Relaxed structures from a DFT study of CH3CH2CH3 adsorbed on Si-terminated TiSi(210) (axes b < c < a)

They can include metastable forms and reference structures, such as a clean host or a free molecule. Learned potentials proposed many of the starting structures, and made any amorphous part.

A slab (C3H8Si32Ti32), relaxed in rev-vdW-DF2 with the first 36 atoms held:
75
Lattice="10.9641 0 0 -4.5495 8.8918 0 0 0 25" pbc="T T F"
Si -0.157 1.901 6
Si 4.657 3.206 6
Si -2.432 6.347 6
Si 2.382 7.652 6
Ti 2.087 3.151 6.142
Ti 6.984 4.295 6.142
Ti -0.188 7.597 6.142
Ti 4.709 8.741 6.142
Ti 1.447 0.019 6.636
Ti 6.344 1.162 6.636
Ti -0.828 4.465 6.636
Ti 4.069 5.608 6.636
Si 3.774 1.107 6.778
Si 8.588 2.413 6.778
Si 1.499 5.553 6.778
Si 6.313 6.859 6.778
Si 8.401 0.67 8.426
Si 2.251 1.975 8.426
Si 6.126 5.116 8.426
Si -0.024 6.421 8.426
Ti -0.319 1.92 8.568
Ti 4.578 3.064 8.568
Ti -2.594 6.366 8.568
Ti 2.303 7.51 8.568
Ti 7.73 3.234 9.062
Ti 1.663 4.377 9.062
Ti 5.455 7.68 9.062
Ti -0.612 8.823 9.062
Si 6.182 1.181 9.204
Si -0.907 4.322 9.204
Si 3.907 5.627 9.204
Si -3.182 8.768 9.204
Si -0.155 0.744 10.852
Si 3.72 3.885 10.852
Si -2.43 5.19 10.852
Si 1.445 8.331 10.852
Ti 8.228 0.7 11.033
Ti 2.173 1.821 11.037
Ti 5.956 5.141 11.045
Ti -0.102 6.268 11.038
Ti 5.322 2 11.508
Ti -0.748 3.141 11.504
Ti 3.042 6.447 11.509
Ti -3.026 7.587 11.511
Si 1.52 4.346 11.623
Si 5.346 7.585 11.625
Si -0.756 8.79 11.624
Si 7.624 3.132 11.657
Ti -0.212 0.634 13.348
Ti 1.306 8.361 13.348
Ti 3.589 3.924 13.352
Ti -2.491 5.084 13.354
Si 1.312 2.728 13.521
Si 6.175 3.921 13.533
Si -0.971 7.171 13.529
Si 3.896 8.37 13.487
Ti 2.931 0.824 13.763
Ti 0.668 5.278 13.764
Ti 5.59 6.355 13.77
Ti 7.865 1.906 13.869
Si 5.209 1.84 14.168
Si -0.922 3.204 14.161
Si 2.962 6.293 14.188
Si -3.215 7.632 14.193
H 7.82 0.825 15.813
H 7.879 2.621 16.222
C 7.905 1.589 16.626
H 10.052 1.57 16.805
H 4.718 8.078 17.023
H 6.988 1.456 17.221
C 9.175 1.323 17.427
C 4.715 8.761 17.888
H 9.207 2.002 18.295
H 3.858 8.489 18.523
H 5.634 8.577 18.462

A slab (C3H8Si32Ti32), relaxed in rev-vdW-DF2 with the first 36 atoms held:
75
Lattice="10.9641 0 0 -4.5495 8.8918 0 0 0 25" pbc="T T F"
Si -0.157 1.901 6
Si 4.657 3.206 6
Si -2.432 6.347 6
Si 2.382 7.652 6
Ti 2.087 3.151 6.142
Ti 6.984 4.295 6.142
Ti -0.188 7.597 6.142
Ti 4.709 8.741 6.142
Ti 1.447 0.019 6.636
Ti 6.344 1.162 6.636
Ti -0.828 4.465 6.636
Ti 4.069 5.608 6.636
Si 3.774 1.107 6.778
Si 8.588 2.413 6.778
Si 1.499 5.553 6.778
Si 6.313 6.859 6.778
Si 8.401 0.67 8.426
Si 2.251 1.975 8.426
Si 6.126 5.116 8.426
Si -0.024 6.421 8.426
Ti -0.319 1.92 8.568
Ti 4.578 3.064 8.568
Ti -2.594 6.366 8.568
Ti 2.303 7.51 8.568
Ti 7.73 3.234 9.062
Ti 1.663 4.377 9.062
Ti 5.455 7.68 9.062
Ti -0.612 8.823 9.062
Si 6.182 1.181 9.204
Si -0.907 4.322 9.204
Si 3.907 5.627 9.204
Si -3.182 8.768 9.204
Si -0.155 0.744 10.852
Si 3.72 3.885 10.852
Si -2.43 5.19 10.852
Si 1.445 8.331 10.852
Ti 8.23 0.695 11.035
Ti 2.172 1.823 11.047
Ti 5.956 5.141 11.037
Ti -0.1 6.263 11.035
Ti 5.317 1.997 11.512
Ti -0.745 3.143 11.504
Ti 3.044 6.446 11.504
Ti -3.022 7.585 11.509
Si 7.619 3.136 11.624
Si 5.348 7.582 11.624
Si -0.753 8.789 11.625
Si 1.518 4.351 11.657
Ti -2.491 5.065 13.347
Ti 1.321 8.355 13.349
Ti -0.204 0.619 13.351
Ti 3.597 3.902 13.354
Si 1.31 2.716 13.537
Si 6.178 3.911 13.528
Si -0.963 7.157 13.492
Si 3.911 8.36 13.52
Ti 2.942 0.817 13.771
Ti 7.861 1.894 13.762
Ti 5.602 6.346 13.763
Ti 0.665 5.264 13.874
Si 5.239 1.826 14.193
Si -0.947 3.152 14.158
Si 2.989 6.275 14.16
Si -3.199 7.617 14.19
H -0.289 5.797 15.851
H 1.291 4.966 16.214
C 0.421 5.495 16.665
H 1.444 7.426 16.674
H -0.653 3.633 17.064
C 0.905 6.761 17.365
C -0.319 4.536 17.594
H 0.053 7.321 17.78
H -1.206 5.024 18.027
H 1.582 6.509 18.196
H 0.334 4.225 18.423

A slab (C3H8Si32Ti32), relaxed in rev-vdW-DF2 with the first 36 atoms held:
75
Lattice="10.9641 0 0 -4.5495 8.8918 0 0 0 25" pbc="T T F"
Si -0.157 1.901 6
Si 4.657 3.206 6
Si -2.432 6.347 6
Si 2.382 7.652 6
Ti 2.087 3.151 6.142
Ti 6.984 4.295 6.142
Ti -0.188 7.597 6.142
Ti 4.709 8.741 6.142
Ti 1.447 0.019 6.636
Ti 6.344 1.162 6.636
Ti -0.828 4.465 6.636
Ti 4.069 5.608 6.636
Si 3.774 1.107 6.778
Si 8.588 2.413 6.778
Si 1.499 5.553 6.778
Si 6.313 6.859 6.778
Si 8.401 0.67 8.426
Si 2.251 1.975 8.426
Si 6.126 5.116 8.426
Si -0.024 6.421 8.426
Ti -0.319 1.92 8.568
Ti 4.578 3.064 8.568
Ti -2.594 6.366 8.568
Ti 2.303 7.51 8.568
Ti 7.73 3.234 9.062
Ti 1.663 4.377 9.062
Ti 5.455 7.68 9.062
Ti -0.612 8.823 9.062
Si 6.182 1.181 9.204
Si -0.907 4.322 9.204
Si 3.907 5.627 9.204
Si -3.182 8.768 9.204
Si -0.155 0.744 10.852
Si 3.72 3.885 10.852
Si -2.43 5.19 10.852
Si 1.445 8.331 10.852
Ti 8.228 0.7 11.034
Ti 2.173 1.821 11.037
Ti 5.956 5.141 11.045
Ti -0.101 6.268 11.038
Ti 5.322 2 11.505
Ti -0.748 3.141 11.506
Ti 3.042 6.447 11.51
Ti -3.026 7.587 11.51
Si 1.52 4.346 11.623
Si 5.345 7.586 11.626
Si -0.756 8.789 11.623
Si 7.624 3.132 11.655
Ti -0.211 0.634 13.349
Ti 1.307 8.361 13.348
Ti 3.588 3.923 13.352
Ti -2.49 5.083 13.354
Si 1.31 2.729 13.521
Si 6.174 3.921 13.528
Si -0.97 7.171 13.529
Si 3.896 8.372 13.493
Ti 2.929 0.824 13.762
Ti 0.667 5.277 13.765
Ti 5.59 6.354 13.769
Ti 7.869 1.91 13.867
Si 5.209 1.838 14.159
Si -0.922 3.204 14.169
Si 2.962 6.292 14.189
Si -3.214 7.631 14.191
H 8.164 0.942 15.861
H 7.533 2.637 16.203
C 7.879 1.683 16.649
H 5.876 0.957 16.977
H 8.814 1.901 17.187
H 2.871 7.883 17.256
C 6.814 1.061 17.547
C 2.696 8.59 18.084
H 6.598 1.75 18.38
H 1.929 8.155 18.74
H 3.631 8.665 18.661

A slab (C3H8Si32Ti32), relaxed in rev-vdW-DF2 with the first 36 atoms held:
75
Lattice="10.9641 0 0 -4.5495 8.8918 0 0 0 25" pbc="T T F"
Si -0.157 1.901 6
Si 4.657 3.206 6
Si -2.432 6.347 6
Si 2.382 7.652 6
Ti 2.087 3.151 6.142
Ti 6.984 4.295 6.142
Ti -0.188 7.597 6.142
Ti 4.709 8.741 6.142
Ti 1.447 0.019 6.636
Ti 6.344 1.162 6.636
Ti -0.828 4.465 6.636
Ti 4.069 5.608 6.636
Si 3.774 1.107 6.778
Si 8.588 2.413 6.778
Si 1.499 5.553 6.778
Si 6.313 6.859 6.778
Si 8.401 0.67 8.426
Si 2.251 1.975 8.426
Si 6.126 5.116 8.426
Si -0.024 6.421 8.426
Ti -0.319 1.92 8.568
Ti 4.578 3.064 8.568
Ti -2.594 6.366 8.568
Ti 2.303 7.51 8.568
Ti 7.73 3.234 9.062
Ti 1.663 4.377 9.062
Ti 5.455 7.68 9.062
Ti -0.612 8.823 9.062
Si 6.182 1.181 9.204
Si -0.907 4.322 9.204
Si 3.907 5.627 9.204
Si -3.182 8.768 9.204
Si -0.155 0.744 10.852
Si 3.72 3.885 10.852
Si -2.43 5.19 10.852
Si 1.445 8.331 10.852
Ti 8.228 0.7 11.034
Ti 2.173 1.821 11.037
Ti 5.956 5.141 11.046
Ti -0.102 6.268 11.038
Ti 5.322 2 11.505
Ti -0.748 3.141 11.502
Ti 3.043 6.447 11.51
Ti -3.026 7.587 11.51
Si 1.52 4.346 11.622
Si 5.345 7.585 11.626
Si -0.756 8.79 11.623
Si 7.624 3.132 11.659
Ti -0.212 0.635 13.349
Ti 1.307 8.361 13.347
Ti 3.589 3.925 13.351
Ti -2.492 5.085 13.353
Si 1.312 2.729 13.52
Si 6.176 3.922 13.536
Si -0.971 7.172 13.529
Si 3.897 8.371 13.492
Ti 2.929 0.824 13.761
Ti 0.668 5.278 13.763
Ti 5.59 6.355 13.771
Ti 7.864 1.906 13.874
Si 5.207 1.839 14.159
Si -0.922 3.205 14.157
Si 2.962 6.293 14.19
Si -3.214 7.632 14.192
H 7.722 0.82 15.868
H 8 2.594 16.176
H 10.068 1.257 16.662
C 7.908 1.592 16.658
H 5.775 1.851 17.061
C 9.219 1.251 17.36
C 6.704 1.605 17.595
H 9.161 0.251 17.817
H 6.573 0.621 18.071
H 9.431 1.977 18.16
H 6.847 2.35 18.393

A slab (C3H8Si32Ti32), relaxed in rev-vdW-DF2 with the first 36 atoms held:
75
Lattice="10.9641 0 0 -4.5495 8.8918 0 0 0 25" pbc="T T F"
Si -0.157 1.901 6
Si 4.657 3.206 6
Si -2.432 6.347 6
Si 2.382 7.652 6
Ti 2.087 3.151 6.142
Ti 6.984 4.295 6.142
Ti -0.188 7.597 6.142
Ti 4.709 8.741 6.142
Ti 1.447 0.019 6.636
Ti 6.344 1.162 6.636
Ti -0.828 4.465 6.636
Ti 4.069 5.608 6.636
Si 3.774 1.107 6.778
Si 8.588 2.413 6.778
Si 1.499 5.553 6.778
Si 6.313 6.859 6.778
Si 8.401 0.67 8.426
Si 2.251 1.975 8.426
Si 6.126 5.116 8.426
Si -0.024 6.421 8.426
Ti -0.319 1.92 8.568
Ti 4.578 3.064 8.568
Ti -2.594 6.366 8.568
Ti 2.303 7.51 8.568
Ti 7.73 3.234 9.062
Ti 1.663 4.377 9.062
Ti 5.455 7.68 9.062
Ti -0.612 8.823 9.062
Si 6.182 1.181 9.204
Si -0.907 4.322 9.204
Si 3.907 5.627 9.204
Si -3.182 8.768 9.204
Si -0.155 0.744 10.852
Si 3.72 3.885 10.852
Si -2.43 5.19 10.852
Si 1.445 8.331 10.852
Ti 8.228 0.701 11.035
Ti 2.173 1.821 11.037
Ti 5.956 5.141 11.045
Ti -0.101 6.268 11.039
Ti 5.322 2 11.504
Ti -0.748 3.141 11.504
Ti 3.042 6.447 11.509
Ti -3.026 7.587 11.51
Si 1.52 4.346 11.623
Si 5.345 7.585 11.626
Si -0.756 8.789 11.623
Si 7.625 3.132 11.655
Ti -0.211 0.634 13.348
Ti 1.307 8.362 13.349
Ti 3.589 3.923 13.352
Ti -2.492 5.084 13.354
Si 1.31 2.729 13.523
Si 6.175 3.921 13.529
Si -0.97 7.172 13.53
Si 3.896 8.37 13.493
Ti 2.93 0.825 13.762
Ti 0.667 5.278 13.764
Ti 5.591 6.355 13.77
Ti 7.869 1.907 13.866
Si 5.21 1.839 14.159
Si -0.925 3.205 14.162
Si 2.962 6.292 14.19
Si -3.214 7.632 14.192
H 8.338 0.967 15.848
H 7.399 2.462 16.288
H 6.063 0.386 16.746
C 7.906 1.561 16.697
H -1.184 2.627 17.054
C 6.888 0.678 17.412
C 9.064 1.991 17.593
H 2.819 8.65 17.781
H 9.607 1.112 17.972
H 6.458 1.206 18.277
H 8.689 2.556 18.46
